Relaxed structures from a DFT study of Ga on Co's site at the basal ⟨a⟩ edge dislocation in Co (P63/mmc)

They can include metastable forms and reference structures, such as a clean host or a free molecule. Learned potentials proposed many of the starting structures, and made any amorphous part.

The defect in the dipole's cell (Co743Ga, net moment 1232.3 μB), relaxed in RPBE with the first 502 atoms held:
744
Lattice="39.1538 0 0 0.0682 24.4975 2.1788 0 0 8.7151" pbc="T T T"
Co 9.427 5.296 0.511
Co 12.111 5.293 0.528
Co 6.728 5.303 0.561
Co 14.832 5.261 0.603
Co 19.924 0.987 0.742
Co 17.309 1.12 0.718
Co 14.694 1.227 0.691
Co 6.795 1.272 0.68
Co 9.428 1.291 0.673
Co 12.07 1.279 0.676
Co 25.227 4.828 0.71
Co 22.678 4.904 0.705
Co 20.113 5.01 0.694
Co 17.511 5.135 0.667
Co 25.126 0.775 0.777
Co 22.529 0.862 0.76
Co 5.88 9.446 0.857
Co 10.704 9.447 0.927
Co 8.297 9.457 0.914
Co 13.114 9.45 0.887
Co 8.098 3.301 1.234
Co 10.758 3.294 1.22
Co 16.056 3.208 1.316
Co 13.414 3.287 1.257
Co 24.245 15.09 1.342
Co 23.881 2.838 1.432
Co 21.295 2.939 1.408
Co 18.688 3.068 1.37
Co 24.046 6.899 1.417
Co 21.556 6.989 1.432
Co 24.162 10.996 1.392
Co 21.711 11.099 1.433
Co 21.816 15.221 1.413
Co 19.091 7.109 1.463
Co 16.668 7.256 1.538
Co 19.27 11.233 1.478
Co 16.831 11.371 1.524
Co 19.377 15.364 1.459
Co 2.073 15.455 1.482
Co 4.541 15.55 1.504
Co 16.923 15.485 1.489
Co 7.018 15.61 1.521
Co 9.498 15.634 1.53
Co 11.977 15.621 1.527
Co 14.454 15.571 1.511
Co 7.053 11.51 1.598
Co 9.497 11.519 1.625
Co 11.937 11.513 1.614
Co 14.385 11.471 1.573
Co 7.105 7.394 1.748
Co 14.284 7.38 1.679
Co 9.499 7.357 1.81
Co 11.901 7.366 1.789
Co 29.078 17.145 2.542
Co 26.68 17.123 2.584
Co 31.478 17.118 2.581
Co 8.084 5.301 2.708
Co 10.768 5.293 2.689
Co 13.466 5.29 2.739
Co 26.629 12.991 2.748
Co 24.3 17.139 2.715
Co 33.857 17.119 2.71
Co 16.184 5.202 2.819
Co 24.104 8.946 2.848
Co 24.179 13.047 2.793
Co 21.736 13.16 2.842
Co 21.909 17.282 2.842
Co 36.248 17.255 2.838
Co 23.828 0.813 2.948
Co 21.228 0.921 2.93
Co 18.617 1.054 2.909
Co 5.487 1.244 2.867
Co 16.001 1.18 2.883
Co 8.109 1.286 2.854
Co 10.75 1.288 2.852
Co 13.384 1.26 2.861
Co 23.953 4.862 2.887
Co 21.398 4.954 2.88
Co 18.818 5.07 2.862
Co 21.639 9.041 2.872
Co 19.189 9.169 2.905
Co 19.297 13.301 2.887
Co 16.854 13.429 2.932
Co 19.474 17.422 2.902
Co 38.682 17.392 2.898
Co 2 17.507 2.923
Co 17 17.535 2.927
Co 4.494 17.596 2.936
Co 14.507 17.618 2.94
Co 6.996 17.656 2.944
Co 9.501 17.681 2.947
Co 12.005 17.668 2.946
Co 1.774 21.559 2.94
Co 17.234 21.588 2.938
Co 4.356 21.657 2.92
Co 6.929 21.723 2.91
Co 12.077 21.736 2.91
Co 14.652 21.68 2.919
Co 9.502 21.751 2.907
Co 26.424 0.747 2.964
Co 16.754 9.315 2.956
Co 14.325 9.43 3.032
Co 4.591 13.5 2.958
Co 14.402 13.522 2.971
Co 7.047 13.562 2.987
Co 9.499 13.581 2.998
Co 11.949 13.57 2.994
Co 22.46 21.324 3.022
Co 35.703 21.3 3.024
Co 38.328 21.434 2.974
Co 19.834 21.465 2.972
Co 9.501 9.449 3.107
Co 7.091 9.462 3.068
Co 11.908 9.45 3.091
Co 25.101 21.222 3.082
Co 27.752 21.205 3.129
Co 30.413 21.201 3.13
Co 33.064 21.208 3.083
Co 6.774 3.299 3.437
Co 9.428 3.297 3.399
Co 12.088 3.293 3.412
Co 27.871 15.05 3.433
Co 17.375 3.14 3.523
Co 14.736 3.26 3.465
Co 25.459 15.054 3.483
Co 25.169 2.801 3.617
Co 22.59 2.884 3.6
Co 19.995 3.001 3.57
Co 22.799 6.94 3.602
Co 20.319 7.046 3.622
Co 22.936 11.042 3.591
Co 25.389 10.961 3.555
Co 20.49 11.164 3.634
Co 23.031 15.149 3.56
Co 20.598 15.294 3.617
Co 3.142 19.59 3.646
Co 15.861 19.616 3.647
Co 5.689 19.667 3.643
Co 8.231 19.712 3.642
Co 10.772 19.718 3.642
Co 13.314 19.685 3.644
Co 21.213 23.411 3.63
Co 18.601 23.545 3.607
Co 3.012 23.633 3.595
Co 5.606 23.722 3.579
Co 13.402 23.739 3.573
Co 15.998 23.662 3.589
Co 8.2 23.768 3.565
Co 10.802 23.773 3.561
Co 17.873 7.18 3.671
Co 18.051 11.304 3.68
Co 15.61 11.429 3.727
Co 18.152 15.428 3.654
Co 3.305 15.506 3.672
Co 15.69 15.533 3.68
Co 5.779 15.585 3.692
Co 8.258 15.627 3.706
Co 10.738 15.632 3.709
Co 13.216 15.601 3.699
Co 34.491 19.244 3.732
Co 23.664 19.266 3.73
Co 21.01 19.397 3.677
Co 37.147 19.369 3.677
Co 0.583 19.487 3.654
Co 18.421 19.517 3.656
Co 26.449 23.228 3.676
Co 29.087 23.209 3.681
Co 23.829 23.294 3.657
Co 15.473 7.331 3.782
Co 5.828 11.487 3.755
Co 8.277 11.519 3.794
Co 10.717 11.517 3.803
Co 13.16 11.499 3.775
Co 26.388 19.205 3.81
Co 29.078 19.205 3.846
Co 31.767 19.197 3.812
Co 13.095 7.382 3.925
Co 8.299 7.373 3.97
Co 10.701 7.354 3.988
Co 27.876 17.14 4.731
Co 30.28 17.137 4.73
Co 25.489 17.111 4.819
Co 32.668 17.101 4.815
Co 6.728 5.302 4.919
Co 9.427 5.296 4.868
Co 12.111 5.294 4.886
Co 25.404 13.011 4.948
Co 14.694 1.227 5.049
Co 6.795 1.272 5.037
Co 9.428 1.291 5.031
Co 12.07 1.279 5.034
Co 17.511 5.135 5.024
Co 14.831 5.261 4.96
Co 25.342 8.911 5.017
Co 22.87 8.989 5.038
Co 22.956 13.097 4.997
Co 20.517 13.23 5.044
Co 23.109 17.205 4.966
Co 35.048 17.182 4.961
Co 25.126 0.775 5.135
Co 22.529 0.862 5.118
Co 19.924 0.987 5.099
Co 17.309 1.12 5.075
Co 25.227 4.828 5.067
Co 22.678 4.904 5.063
Co 20.113 5.01 5.052
Co 20.412 9.102 5.065
Co 17.97 9.241 5.106
Co 18.077 13.368 5.088
Co 15.628 13.481 5.131
Co 37.459 17.326 5.054
Co 20.697 17.355 5.057
Co 0.76 17.452 5.092
Co 18.241 17.482 5.096
Co 3.245 17.555 5.109
Co 5.744 17.63 5.119
Co 13.257 17.647 5.123
Co 15.755 17.58 5.113
Co 8.248 17.673 5.125
Co 10.753 17.679 5.126
Co 0.477 21.499 5.134
Co 18.531 21.53 5.132
Co 3.067 21.612 5.108
Co 15.941 21.639 5.106
Co 5.642 21.695 5.093
Co 8.215 21.742 5.087
Co 10.789 21.749 5.087
Co 13.364 21.713 5.092
Co 5.88 9.446 5.214
Co 15.539 9.382 5.171
Co 13.114 9.45 5.245
Co 5.819 13.536 5.153
Co 8.274 13.576 5.174
Co 10.724 13.579 5.176
Co 13.175 13.552 5.164
Co 34.384 21.243 5.232
Co 23.78 21.263 5.231
Co 21.144 21.395 5.174
Co 37.018 21.367 5.176
Co 10.704 9.447 5.285
Co 8.297 9.457 5.272
Co 26.425 21.207 5.288
Co 29.083 21.204 5.315
Co 31.741 21.198 5.289
Co 8.099 3.301 5.591
Co 10.759 3.294 5.577
Co 13.414 3.287 5.615
Co 26.667 15.046 5.632
Co 29.075 15.052 5.604
Co 18.688 3.068 5.727
Co 16.056 3.208 5.674
Co 24.162 10.996 5.749
Co 24.245 15.089 5.7
Co 6.902 23.75 5.75
Co 9.5 23.775 5.739
Co 12.103 23.761 5.744
Co 23.881 2.838 5.789
Co 21.295 2.939 5.766
Co 24.046 6.899 5.774
Co 21.556 6.989 5.789
Co 19.091 7.109 5.82
Co 21.711 11.099 5.791
Co 19.27 11.233 5.835
Co 21.816 15.221 5.771
Co 19.377 15.364 5.816
Co 2.073 15.455 5.839
Co 16.923 15.485 5.847
Co 38.447 19.429 5.842
Co 1.865 19.542 5.828
Co 19.71 19.459 5.843
Co 4.416 19.633 5.823
Co 17.138 19.57 5.829
Co 6.96 19.694 5.821
Co 9.501 19.72 5.82
Co 12.043 19.706 5.822
Co 14.587 19.655 5.824
Co 22.522 23.348 5.822
Co 25.137 23.254 5.847
Co 19.906 23.478 5.797
Co 17.298 23.608 5.777
Co 4.309 23.683 5.766
Co 14.7 23.706 5.76
Co 16.668 7.256 5.895
Co 16.831 11.371 5.882
Co 14.385 11.471 5.93
Co 4.541 15.55 5.861
Co 7.018 15.61 5.879
Co 9.498 15.634 5.888
Co 11.977 15.621 5.884
Co 14.454 15.571 5.869
Co 22.325 19.331 5.877
Co 35.831 19.305 5.878
Co 27.766 23.214 5.859
Co 14.284 7.38 6.036
Co 7.053 11.51 5.956
Co 9.497 11.519 5.982
Co 11.937 11.513 5.972
Co 25.026 19.218 5.951
Co 27.737 19.205 6.015
Co 30.42 19.202 6.016
Co 33.129 19.204 5.953
Co 7.105 7.393 6.106
Co 11.901 7.366 6.147
Co 9.498 7.357 6.167
Co 26.68 17.123 6.941
Co 29.078 17.146 6.9
Co 31.477 17.117 6.939
Co 10.768 5.293 7.047
Co 8.084 5.301 7.065
Co 13.467 5.29 7.097
Co 26.629 12.991 7.106
Co 24.3 17.137 7.073
Co 33.857 17.12 7.067
Co 5.487 1.244 7.225
Co 16.001 1.18 7.24
Co 8.109 1.286 7.211
Co 10.75 1.288 7.21
Co 13.385 1.26 7.218
Co 23.953 4.862 7.244
Co 21.398 4.954 7.237
Co 18.818 5.07 7.22
Co 16.184 5.202 7.176
Co 24.104 8.946 7.205
Co 21.639 9.041 7.229
Co 24.179 13.047 7.151
Co 21.736 13.16 7.199
Co 19.297 13.3 7.245
Co 21.909 17.282 7.2
Co 36.248 17.255 7.195
Co 26.424 0.747 7.322
Co 23.828 0.813 7.305
Co 21.228 0.921 7.288
Co 18.617 1.054 7.266
Co 19.189 9.169 7.262
Co 16.754 9.314 7.314
Co 16.854 13.429 7.289
Co 4.591 13.5 7.315
Co 14.402 13.522 7.328
Co 7.047 13.562 7.345
Co 19.474 17.422 7.259
Co 38.682 17.392 7.256
Co 2 17.507 7.28
Co 17.001 17.535 7.285
Co 4.494 17.596 7.293
Co 14.507 17.618 7.297
Co 6.996 17.656 7.302
Co 9.501 17.681 7.305
Co 12.005 17.668 7.304
Co 38.328 21.434 7.332
Co 19.834 21.465 7.33
Co 1.774 21.558 7.298
Co 17.234 21.588 7.296
Co 4.356 21.658 7.278
Co 6.929 21.723 7.268
Co 12.077 21.736 7.267
Co 14.652 21.68 7.276
Co 9.502 21.751 7.265
Co 14.325 9.43 7.389
Co 7.091 9.461 7.426
Co 11.908 9.45 7.449
Co 9.499 13.581 7.356
Co 11.949 13.57 7.351
Co 25.101 21.222 7.439
Co 33.064 21.208 7.441
Co 22.461 21.324 7.38
Co 35.703 21.3 7.382
Co 9.501 9.449 7.464
Co 27.753 21.205 7.486
Co 30.413 21.201 7.487
Co 6.773 3.299 7.794
Co 9.428 3.296 7.756
Co 12.088 3.293 7.769
Co 14.736 3.26 7.823
Co 25.459 15.055 7.841
Co 27.871 15.051 7.79
Co 19.995 3.001 7.927
Co 17.375 3.14 7.881
Co 22.936 11.042 7.948
Co 25.389 10.961 7.912
Co 23.031 15.149 7.917
Co 5.605 23.722 7.937
Co 13.402 23.739 7.93
Co 15.998 23.662 7.947
Co 8.2 23.768 7.922
Co 10.802 23.773 7.919
Co 25.169 2.801 7.975
Co 22.59 2.884 7.958
Co 22.799 6.94 7.959
Co 20.319 7.046 7.98
Co 17.873 7.18 8.028
Co 20.49 11.164 7.992
Co 18.051 11.304 8.037
Co 20.598 15.294 7.975
Co 18.152 15.428 8.011
Co 3.305 15.506 8.03
Co 15.69 15.532 8.037
Co 5.779 15.585 8.049
Co 21.01 19.397 8.035
Co 37.147 19.368 8.035
Co 0.583 19.487 8.012
Co 18.421 19.517 8.013
Co 3.142 19.59 8.003
Co 15.861 19.616 8.005
Co 5.689 19.667 8
Co 8.231 19.712 7.999
Co 10.772 19.718 8
Co 13.314 19.685 8.001
Co 26.449 23.228 8.033
Co 29.087 23.209 8.039
Co 23.829 23.294 8.014
Co 21.214 23.411 7.987
Co 18.601 23.545 7.965
Co 3.012 23.633 7.953
Co 15.473 7.33 8.139
Co 15.61 11.429 8.085
Co 5.828 11.487 8.112
Co 13.16 11.5 8.132
Co 8.258 15.627 8.063
Co 10.738 15.632 8.067
Co 13.216 15.601 8.056
Co 34.491 19.245 8.09
Co 23.664 19.265 8.088
Co 8.276 11.519 8.152
Co 10.717 11.517 8.16
Co 26.389 19.205 8.168
Co 29.079 19.205 8.204
Co 31.768 19.196 8.169
Co 8.298 7.372 8.327
Co 10.701 7.354 8.346
Co 13.095 7.382 8.282
Co 27.876 17.14 9.089
Co 30.281 17.137 9.088
Co 25.489 17.112 9.176
Co 32.668 17.101 9.172
Co 25.404 13.012 9.306
Co 23.109 17.205 9.323
Co 35.048 17.182 9.318
Co 25.342 8.911 9.374
Co 22.87 8.989 9.395
Co 20.412 9.102 9.423
Co 22.956 13.097 9.354
Co 20.517 13.23 9.401
Co 18.077 13.368 9.446
Co 37.459 17.326 9.411
Co 20.697 17.355 9.415
Co 0.76 17.452 9.449
Co 5.642 21.695 9.45
Co 8.215 21.742 9.444
Co 10.789 21.749 9.444
Co 13.364 21.713 9.449
Co 17.97 9.241 9.464
Co 15.539 9.382 9.529
Co 5.819 13.536 9.511
Co 15.628 13.481 9.489
Co 8.274 13.576 9.531
Co 10.724 13.579 9.534
Co 13.175 13.551 9.521
Co 18.241 17.482 9.453
Co 3.245 17.555 9.466
Co 5.744 17.63 9.477
Co 13.257 17.647 9.48
Co 15.755 17.58 9.471
Co 8.248 17.673 9.482
Co 10.753 17.679 9.484
Co 21.144 21.395 9.532
Co 37.018 21.367 9.533
Co 0.477 21.499 9.492
Co 18.531 21.53 9.49
Co 3.066 21.612 9.465
Co 15.941 21.639 9.463
Co 26.425 21.207 9.645
Co 31.741 21.198 9.647
Co 34.384 21.243 9.589
Co 23.78 21.263 9.588
Co 29.083 21.204 9.672
Co 26.667 15.047 9.99
Co 29.075 15.052 9.961
Co 17.298 23.608 10.134
Co 4.309 23.683 10.124
Co 6.902 23.75 10.108
Co 14.7 23.706 10.117
Co 9.5 23.776 10.097
Co 12.103 23.761 10.102
Co 22.325 19.33 10.234
Co 35.831 19.305 10.236
Co 38.447 19.429 10.2
Co 1.865 19.542 10.185
Co 19.71 19.459 10.2
Co 4.416 19.632 10.18
Co 17.138 19.57 10.187
Co 6.96 19.694 10.178
Co 9.501 19.72 10.178
Co 12.043 19.706 10.179
Co 14.587 19.655 10.181
Co 27.766 23.214 10.216
Co 22.522 23.348 10.18
Co 25.137 23.254 10.204
Co 19.906 23.478 10.154
Co 25.026 19.219 10.308
Co 33.129 19.204 10.31
Co 27.738 19.205 10.373
Co 30.42 19.201 10.373
Co 4.013 5.225 0.642
Co 38.116 0.951 0.747
Co 1.57 1.084 0.726
Co 4.182 1.201 0.7
Co 27.768 4.785 0.712
Co 30.309 4.78 0.713
Co 32.848 4.817 0.716
Co 35.399 4.845 0.729
Co 37.958 4.982 0.708
Co 1.381 5.099 0.686
Co 27.724 0.73 0.791
Co 30.326 0.725 0.792
Co 32.923 0.757 0.781
Co 35.516 0.835 0.766
Co 2.817 3.166 1.346
Co 5.453 3.277 1.288
Co 29.031 2.748 1.447
Co 26.456 2.773 1.444
Co 31.605 2.764 1.446
Co 34.178 2.82 1.441
Co 36.758 2.911 1.425
Co 0.198 3.03 1.391
Co 26.545 6.84 1.41
Co 29.047 6.818 1.406
Co 31.548 6.834 1.411
Co 34.044 6.884 1.449
Co 39.042 7.077 1.449
Co 26.615 10.937 1.365
Co 29.064 10.919 1.356
Co 31.516 10.931 1.363
Co 33.97 10.982 1.392
Co 36.426 11.075 1.429
Co 36.336 15.196 1.408
Co 36.568 6.967 1.46
Co 2.329 7.208 1.495
Co 38.873 11.201 1.465
Co 2.16 11.333 1.507
Co 38.775 15.333 1.453
Co 4.728 7.351 1.607
Co 4.603 11.449 1.552
Co 29.07 12.981 2.728
Co 31.512 12.984 2.746
Co 2.688 5.163 2.847
Co 5.366 5.279 2.782
Co 26.579 8.887 2.83
Co 29.057 8.865 2.823
Co 31.537 8.881 2.83
Co 33.962 13.033 2.792
Co 36.408 13.137 2.838
Co 36.815 0.892 2.937
Co 0.265 1.019 2.915
Co 2.876 1.147 2.892
Co 26.497 4.802 2.89
Co 29.038 4.779 2.891
Co 31.58 4.794 2.892
Co 34.123 4.845 2.899
Co 36.675 4.929 2.896
Co 0.086 5.04 2.876
Co 34.016 8.935 2.853
Co 36.49 9.022 2.874
Co 38.947 9.136 2.893
Co 2.235 9.27 2.933
Co 38.849 13.268 2.879
Co 2.139 13.396 2.918
Co 29.025 0.723 2.973
Co 31.625 0.737 2.966
Co 34.219 0.794 2.953
Co 4.666 9.403 2.997
Co 30.277 15.047 3.432
Co 1.505 3.098 3.549
Co 4.134 3.23 3.496
Co 27.84 10.923 3.537
Co 30.289 10.92 3.536
Co 32.69 15.043 3.48
Co 27.743 2.755 3.625
Co 30.317 2.751 3.626
Co 32.89 2.786 3.622
Co 35.466 2.86 3.614
Co 38.053 2.967 3.587
Co 27.796 6.824 3.587
Co 30.3 6.821 3.586
Co 25.294 6.865 3.591
Co 32.807 6.856 3.592
Co 35.308 6.923 3.607
Co 37.799 7.02 3.616
Co 1.111 7.141 3.645
Co 32.742 10.952 3.554
Co 35.2 11.026 3.588
Co 37.652 11.136 3.625
Co 35.12 15.127 3.554
Co 37.553 15.265 3.612
Co 0.845 15.396 3.647
Co 36.956 23.382 3.636
Co 0.412 23.51 3.614
Co 3.533 7.281 3.721
Co 0.94 11.266 3.664
Co 3.381 11.396 3.708
Co 31.725 23.217 3.678
Co 34.342 23.274 3.661
Co 5.917 7.396 3.861
Co 27.85 12.983 4.912
Co 30.289 12.98 4.911
Co 32.736 13.001 4.946
Co 1.383 5.1 5.042
Co 4.014 5.226 4.999
Co 27.818 8.871 5.004
Co 30.295 8.869 5.003
Co 32.772 8.904 5.014
Co 35.254 8.974 5.034
Co 35.186 13.08 4.994
Co 37.629 13.202 5.038
Co 27.723 0.73 5.149
Co 30.325 0.726 5.15
Co 32.921 0.759 5.138
Co 35.516 0.836 5.124
Co 38.118 0.954 5.105
Co 1.571 1.084 5.082
Co 4.182 1.201 5.058
Co 27.768 4.785 5.07
Co 30.307 4.78 5.07
Co 32.845 4.816 5.068
Co 35.397 4.884 5.07
Co 37.961 4.983 5.059
Co 37.724 9.076 5.056
Co 1.018 9.202 5.09
Co 3.452 9.34 5.14
Co 0.917 13.333 5.077
Co 3.364 13.453 5.117
Co 5.453 3.277 5.645
Co 31.482 15.039 5.63
Co 0.201 3.031 5.749
Co 2.817 3.166 5.703
Co 26.615 10.937 5.722
Co 29.064 10.919 5.714
Co 31.513 10.932 5.72
Co 33.97 10.982 5.746
Co 33.904 15.073 5.695
Co 29.029 2.748 5.805
Co 26.456 2.773 5.801
Co 31.602 2.763 5.803
Co 34.174 2.82 5.794
Co 36.76 2.911 5.777
Co 26.544 6.84 5.767
Co 29.046 6.817 5.766
Co 31.542 6.833 5.764
Co 34.038 6.886 5.751
Co 36.575 6.97 5.76
Co 39.046 7.077 5.804
Co 36.428 11.075 5.784
Co 38.875 11.201 5.823
Co 36.335 15.195 5.765
Co 38.774 15.332 5.81
Co 33.036 23.239 5.85
Co 35.649 23.323 5.826
Co 38.261 23.445 5.803
Co 1.713 23.574 5.783
Co 2.33 7.209 5.854
Co 2.161 11.333 5.865
Co 4.603 11.449 5.91
Co 30.408 23.209 5.859
Co 4.728 7.352 5.964
Co 5.366 5.28 7.14
Co 29.069 12.982 7.086
Co 31.511 12.984 7.103
Co 33.961 13.037 7.147
Co 2.876 1.147 7.249
Co 26.497 4.802 7.247
Co 29.038 4.779 7.25
Co 31.573 4.792 7.248
Co 34.107 4.805 7.243
Co 36.694 4.893 7.239
Co 0.093 5.038 7.233
Co 2.687 5.163 7.206
Co 26.579 8.887 7.188
Co 29.057 8.865 7.182
Co 31.532 8.882 7.187
Co 34.007 8.975 7.196
Co 36.498 9.061 7.218
Co 36.409 13.14 7.195
Co 38.849 13.268 7.236
Co 29.024 0.723 7.33
Co 31.624 0.736 7.323
Co 34.217 0.79 7.308
Co 36.818 0.889 7.292
Co 0.267 1.018 7.272
Co 38.952 9.137 7.251
Co 2.237 9.27 7.291
Co 2.139 13.396 7.276
Co 4.667 9.403 7.354
Co 30.277 15.048 7.789
Co 32.69 15.043 7.838
Co 38.055 2.969 7.944
Co 1.506 3.097 7.907
Co 4.134 3.23 7.854
Co 27.794 6.824 7.944
Co 30.301 6.821 7.945
Co 25.294 6.865 7.949
Co 32.773 6.854 7.946
Co 27.84 10.924 7.895
Co 30.288 10.921 7.894
Co 32.74 10.951 7.91
Co 35.198 11.044 7.945
Co 35.12 15.129 7.912
Co 30.317 2.75 7.984
Co 27.743 2.755 7.983
Co 32.889 2.787 7.979
Co 35.468 2.845 7.966
Ga 35.307 6.92 7.961
Co 37.832 7.019 7.971
Co 1.11 7.14 8.004
Co 37.652 11.135 7.982
Co 0.941 11.267 8.022
Co 37.554 15.265 7.969
Co 0.845 15.396 8.005
Co 31.725 23.218 8.035
Co 34.343 23.274 8.017
Co 36.956 23.381 7.992
Co 0.412 23.51 7.971
Co 3.536 7.281 8.079
Co 3.381 11.396 8.066
Co 5.917 7.397 8.218
Co 27.85 12.983 9.27
Co 30.29 12.98 9.269
Co 32.737 13.004 9.303
Co 27.819 8.871 9.362
Co 30.297 8.869 9.362
Co 32.776 8.901 9.375
Co 35.254 9.017 9.408
Co 37.723 9.075 9.418
Co 1.016 9.202 9.448
Co 35.187 13.082 9.354
Co 37.628 13.204 9.395
Co 0.916 13.334 9.435
Co 3.451 9.34 9.498
Co 3.364 13.453 9.475
Co 31.482 15.04 9.988
Co 33.904 15.073 10.053
Co 1.713 23.574 10.14
Co 30.408 23.209 10.217
Co 33.035 23.238 10.207
Co 35.649 23.322 10.184
Co 38.262 23.445 10.161
